Relaxed structures: R-3c Al2O3(0001) on P63/mmc WS2(0001)

3 cells of Al2O3(0001) on 7 of WS2(0001), with [1-100] along [5-4-10]; the film is strained by +1.9% and +1.9% in the plane and −0.8% along its normal. The learned potential PET-MAD placed the film on the substrate, for up to three pairs of terminations. DFT then relaxed up to 6 Å on each side of the interface, with the rest of the substrate held and the rest of the film rigid, and the same atoms of each slab alone.

The strained slab of R-3c Al2O3(0001) alone (48 Al and 72 O atoms), relaxed in r2SCAN+rVV10:
120
Lattice="-1.5837 8.2292 0 -6.3348 -5.4861 0 0 0 28.8" pbc="T T F"
Al -5.83 -1.063 6.805
Al -1.079 -0.149 6.805
Al -4.246 3.508 6.805
O -6.424 -2.654 6.902
O -4.155 -0.782 6.902
O -6.911 0.247 6.902
O -2.16 1.161 6.902
O -4.84 1.917 6.902
O -7.322 2.875 6.902
O -2.571 3.79 6.902
O -5.327 4.818 6.902
O -3.256 6.489 6.902
Al -5.302 -3.806 7.746
Al -3.718 0.765 7.746
Al -2.135 5.337 7.746
Al -3.191 -1.978 8.02
Al -6.358 1.68 8.02
Al -1.607 2.594 8.02
O -4.818 -2.386 9.023
O -2.73 -0.365 9.023
O -5.191 0.474 9.023
O -0.44 1.388 9.024
O -3.235 2.187 9.023
O -5.897 3.293 9.024
O -1.146 4.207 9.024
O -3.607 5.045 9.024
O -1.651 6.758 9.023
Al -5.83 -1.064 9.896
Al -1.079 -0.149 9.896
Al -4.246 3.508 9.896
Al -5.302 -3.807 10.353
Al -3.719 0.765 10.353
Al -2.135 5.337 10.353
O -6.314 -2.46 11.188
O -4.378 -0.786 11.189
O -6.797 0.055 11.188
O -2.046 0.969 11.188
O -4.731 2.112 11.188
O -7.545 2.871 11.189
O -2.794 3.786 11.189
O -5.214 4.627 11.188
O -3.147 6.684 11.188
Al -3.19 -1.978 12.009
Al -6.358 1.679 12.009
Al -1.607 2.594 12.009
Al -5.83 -1.064 12.511
Al -1.079 -0.149 12.511
Al -4.246 3.508 12.511
O -4.643 -2.257 13.332
O -2.705 -0.582 13.331
O -5.391 0.562 13.33
O -0.64 1.476 13.33
O -3.059 2.315 13.332
O -5.873 3.076 13.331
O -1.122 3.99 13.331
O -3.807 5.134 13.33
O -1.475 6.887 13.332
Al -5.302 -3.807 14.15
Al -3.719 0.765 14.15
Al -2.135 5.336 14.15
Al -3.191 -1.979 14.653
Al -6.358 1.679 14.653
Al -1.607 2.593 14.653
O -6.27 -2.688 15.472
O -4.203 -0.631 15.472
O -7.018 0.128 15.473
O -2.267 1.043 15.473
O -4.686 1.884 15.472
O -7.37 3.027 15.472
O -2.619 3.941 15.472
O -5.434 4.7 15.473
O -3.102 6.455 15.472
Al -5.83 -1.064 16.292
Al -1.079 -0.149 16.292
Al -4.246 3.508 16.292
Al -5.302 -3.807 16.794
Al -3.719 0.765 16.794
Al -2.135 5.337 16.794
O -4.863 -2.181 17.613
O -2.531 -0.428 17.615
O -5.345 0.333 17.615
O -0.594 1.247 17.615
O -3.279 2.391 17.613
O -5.699 3.23 17.615
O -0.948 4.144 17.615
O -3.761 4.904 17.615
O -1.696 6.962 17.613
Al -3.191 -1.978 18.443
Al -6.358 1.679 18.443
Al -1.607 2.593 18.443
Al -5.83 -1.064 18.91
Al -1.079 -0.15 18.91
Al -4.246 3.507 18.91
O -6.468 -2.603 19.776
O -4.178 -0.848 19.776
O -6.843 0.258 19.777
O -2.091 1.172 19.777
O -4.884 1.969 19.776
O -7.345 2.81 19.776
O -2.594 3.724 19.776
O -5.259 4.83 19.777
O -3.301 6.541 19.776
Al -5.302 -3.807 20.772
Al -3.718 0.765 20.772
Al -2.135 5.337 20.772
Al -3.19 -1.978 21.046
Al -6.358 1.679 21.046
Al -1.607 2.594 21.046
O -4.751 -2.372 21.896
O -2.752 -0.43 21.897
O -5.237 0.526 21.896
O -0.485 1.441 21.896
O -3.167 2.2 21.896
O -5.919 3.228 21.897
O -1.168 4.142 21.897
O -3.653 5.098 21.896
O -1.584 6.772 21.896
Al -5.83 -1.063 22.049
Al -1.079 -0.148 22.049
Al -4.246 3.509 22.049
